Relaxed point defects in Sc3GeTe2 (Fddd)

Each is one defect in a periodic cell, named by the atoms that it adds and removes. Nearby atoms may have rearranged, and its site needn't be the most stable one. Unless it was free, the lattice is the bulk crystal's, which may come from another functional.

One Te vacancy (Ge12Sc36Te23), relaxed in r2SCAN:
71
Lattice="0 11.5607 0 0 -5.7804 -12.1844 -12.3034 5.7804 0" pbc="T T T"
Sc -7.058 -1.608 -11.307
Sc -3.195 -1.282 -11.307
Sc -11.155 4.171 -11.312
Sc -2.948 4.175 -11.309
Sc -7.305 4.496 -11.309
Sc -11.402 10.28 -11.312
Ge -11.278 1.445 -11.174
Ge -3.067 1.447 -11.181
Ge -7.186 7.223 -11.181
Te -7.181 1.442 -11.107
Te -11.278 7.225 -11.14
Te -3.071 7.228 -11.107
Te -1.022 -1.443 -9.217
Te -5.126 4.335 -9.218
Te -9.231 10.114 -9.217
Te -5.126 -1.445 -9.059
Sc -9.479 1.444 -9.136
Sc -4.882 1.446 -9.137
Sc -1.269 1.447 -9.138
Te -9.229 4.333 -9.061
Te -1.023 4.337 -9.061
Sc -8.984 7.223 -9.138
Sc -5.371 7.225 -9.137
Sc -0.774 7.227 -9.136
Te -11.278 7.225 -7.177
Te -7.201 1.44 -7.148
Ge -3.075 1.449 -7.103
Ge -7.178 7.222 -7.103
Te -3.052 7.23 -7.148
Ge -11.278 13.006 -7.089
Sc -2.95 -1.274 -6.971
Sc -11.4 4.159 -6.962
Sc -3.196 4.175 -6.971
Sc -7.056 4.496 -6.971
Sc -7.303 9.944 -6.971
Sc -11.156 10.292 -6.962
Sc -1.143 1.285 -5.207
Sc -5.008 1.612 -5.207
Sc -5.245 7.059 -5.207
Sc -9.109 7.386 -5.207
Sc -0.88 7.384 -5.17
Sc -9.373 12.848 -5.17
Ge -1.016 -1.452 -5.074
Ge -5.126 4.335 -5.08
Ge -9.237 10.123 -5.074
Te -9.233 4.319 -5.002
Te -1.02 4.352 -5.002
Te -5.126 10.116 -5.008
Sc -11.506 4.288 -3.058
Te -11.278 7.225 -3.125
Te -3.055 7.219 -3.12
Sc -11.05 10.163 -3.058
Te -7.198 13.013 -3.12
Te -3.075 1.441 -2.967
Sc -6.926 4.339 -3.045
Sc -3.326 4.331 -3.045
Te -7.178 7.23 -2.967
Sc -7.442 10.126 -3.046
Sc -2.81 10.105 -3.046
Te -9.243 4.298 -1.099
Te -1.01 4.373 -1.099
Te -5.126 10.116 -1.083
Ge -5.126 4.335 -1.011
Ge -9.245 10.126 -1.025
Ge -1.008 10.105 -1.025
Sc -0.897 1.288 -0.887
Sc -5.005 7.058 -0.887
Sc -9.355 7.382 -0.887
Sc -1.148 7.391 -0.89
Sc -9.105 12.841 -0.89
Sc -5.248 13.173 -0.887
